Relaxed crystal structures

Zr2RhCu (Fm-3m), relaxed in r2SCAN+rVV10:
{"group": "Fm-3m", "cell": {"a": 6.529}, "sites": [["Zr", "8c", 0.25, 0.25, 0.25], ["Rh", "4a", 0, 0, 0], ["Cu", "4b", 0.5, 0.5, 0.5]]}

Ba2RhAu (Amm2), relaxed in r2SCAN+rVV10:
{"group": "Amm2", "cell": {"a": 4.595, "b": 4.506, "c": 11.592}, "sites": [["Ba", "2a", 0, 0, 0], ["Ba", "2b", 0.5, 0, 0.2828], ["Rh", "2a", 0, 0, 0.7107], ["Au", "2b", 0.5, 0, 0.5778]]}

Ba2RhAu (P63/mmc), relaxed in r2SCAN+rVV10:
{"group": "P6_3/mmc", "cell": {"a": 4.583, "c": 16.636}, "sites": [["Ba", "4f", "1/3", "2/3", 0.628], ["Rh", "2c", "1/3", "2/3", 0.25], ["Au", "2b", 0, 0, 0.25]]}

ZrRhCu2 (I4/mmm), relaxed in r2SCAN+rVV10:
{"group": "I4/mmm", "cell": {"a": 3.736, "c": 8.195}, "sites": [["Zr", "2a", 0, 0, 0], ["Rh", "2b", 0, 0, 0.5], ["Cu", "4d", 0, 0.5, 0.25]]}

ZrRhCu2 (Pmmn), relaxed in r2SCAN+rVV10:
{"group": "Pmmn", "origin": 2, "cell": {"a": 5.152, "b": 4.532, "c": 4.92}, "sites": [["Zr", "2a", 0.25, 0.25, 0.639], ["Rh", "2b", 0.25, 0.75, 0.3188], ["Cu", "4f", -0.002, 0.25, 0.144]]}

Mg2RhGe (P63/mmc), relaxed in r2SCAN+rVV10:
{"group": "P6_3/mmc", "cell": {"a": 4.259, "c": 8.724}, "sites": [["Mg", "4f", "1/3", "2/3", 0.5834], ["Rh", "2c", "1/3", "2/3", 0.25], ["Ge", "2b", 0, 0, 0.25]]}

CaRhAs2 (Pnma), relaxed in r2SCAN+rVV10:
{"group": "Pnma", "cell": {"a": 19.947, "b": 3.948, "c": 4.045}, "sites": [["Ca", "4c", 0.1153, 0.25, 0.2132], ["Rh", "4c", 0.2508, 0.25, 0.7168], ["As", "4c", 0.0036, 0.25, 0.6988], ["As", "4c", 0.3212, 0.25, 0.2163]]}

CaRhAs2 (Cmcm), relaxed in r2SCAN+rVV10:
{"group": "Cmcm", "cell": {"a": 4.17, "b": 16.451, "c": 4.609}, "sites": [["Ca", "4c", 0, 0.1049, 0.25], ["Rh", "4c", 0, 0.3177, 0.25], ["As", "4c", 0, 0.4636, 0.25], ["As", "4c", 0, 0.7391, 0.25]]}
